Relaxed structures: Cmcm InI(111) on I-42d CuGaSe2(110)

1 cell of InI(111) on 1 of CuGaSe2(110), with [10-1] along [1-11]; the film is strained by +2.9% and −4.0% in the plane and +0.4% along its normal. The learned potential PET-MAD placed the film on the substrate, for up to three pairs of terminations. DFT then relaxed up to 6 Å on each side of the interface, with the rest of the substrate held and the rest of the film rigid, and the same atoms of each slab alone.

The interface (12 Cu, 12 Ga, 14 I, 14 In and 24 Se atoms), relaxed in r2SCAN+rVV10:
76
Lattice="6.7912 0 0 -2.1829 6.4309 0 0 0 60.48" pbc="T T F"
Se 3.39 2.473 7.688
Se -1.146 5.7 8.03
Ga 3.076 0.388 8.608
Cu 5.298 3.41 8.633
Cu 2.5 3.028 9.829
Ga 6.724 0.004 10.027
Se 0.098 2.423 10.042
Se 2.306 5.522 10.038
Se 3.437 2.401 11.973
Ga -1.067 3.226 11.998
Se -1.071 5.647 12.018
Cu 1.205 6.423 11.983
Cu 0 0 13.976
Se 0.021 2.399 13.992
Ga 2.304 3.215 13.976
Se 2.343 5.639 13.961
Se -1.07 5.615 15.939
Ga 3.396 0 15.954
Se 3.435 2.424 15.97
Cu -1.091 3.215 15.954
Ga 0 0 17.932
Se 0.039 2.424 17.917
Cu 2.304 3.215 17.932
Se 2.326 5.615 17.947
Cu 3.396 0 19.91
Se 3.417 2.399 19.895
Ga -1.091 3.215 19.91
Se -1.052 5.639 19.925
Cu 0 0 21.888
Se 0.021 2.399 21.903
Ga 2.304 3.215 21.888
Se 2.343 5.639 21.873
Ga 3.396 0 23.866
Se 3.435 2.424 23.881
Cu -1.091 3.215 23.866
Se -1.07 5.615 23.851
Ga 6.788 0.007 25.823
Se 0.037 2.425 25.816
Cu 2.304 3.223 25.847
Se 2.325 5.626 25.872
Se 3.399 2.417 27.819
Ga 5.696 3.189 27.824
Se -0.98 5.63 27.765
Cu 3.504 0.014 27.906
Cu 6.472 0.017 29.363
Ga 2.187 3.353 29.704
Se -0.036 2.376 29.828
Se 2.175 5.705 29.989
In -1.264 5.089 31.368
I 3.227 2.639 32.055
In 1.375 5.763 33.153
I 6.369 0.617 33.377
I -0.815 3.757 35.801
In 2.606 4.21 35.759
I 2.791 1.157 36.254
In 6.263 0.699 36.575
In -1.129 5.107 38.835
I 2.352 4.539 38.99
I 5.928 2.037 39.665
In 2.628 1.472 39.814
In 2.109 5.967 42.115
I -1.202 5.399 42.27
I 2.375 2.896 42.944
In 5.866 2.332 43.094
In 0.738 0.396 45.395
I 2.035 6.258 45.55
I -1.179 3.756 46.224
In 2.312 3.191 46.374
In 3.855 1.289 48.724
I 0.497 0.671 48.842
I 1.863 4.59 49.537
In 5.311 4.056 49.783
In 0.269 1.942 51.826
I 3.648 1.524 52.074
In 1.829 4.835 52.801
I -1.762 5.4 52.769

The strained slab of Cmcm InI(111) alone (14 I and 14 In atoms), relaxed in r2SCAN+rVV10:
28
Lattice="6.7912 0 0 -2.1829 6.4309 0 0 0 33.6" pbc="T T F"
I 2.923 2.871 6.636
In -0.641 3.451 6.614
I 6.453 0.353 7.354
In 0.836 6.361 7.611
In 2.649 4.244 9.614
I -0.727 3.713 9.866
I 2.835 1.205 10.585
In 6.244 0.614 10.711
In -1.15 5.119 13.033
I 2.331 4.55 13.188
I 5.907 2.048 13.863
In 2.607 1.483 14.013
In 2.088 5.978 16.313
I -1.223 5.41 16.468
I 2.354 2.907 17.143
In 5.845 2.343 17.292
In 0.717 0.407 19.593
I 2.015 6.269 19.748
I -1.2 3.767 20.423
In 2.291 3.203 20.572
In 3.834 1.3 22.922
I 0.476 0.682 23.04
I 1.842 4.601 23.735
In 5.29 4.067 23.982
In 0.248 1.954 26.024
I 3.628 1.535 26.272
In 1.808 4.846 27
I -1.783 5.411 26.967
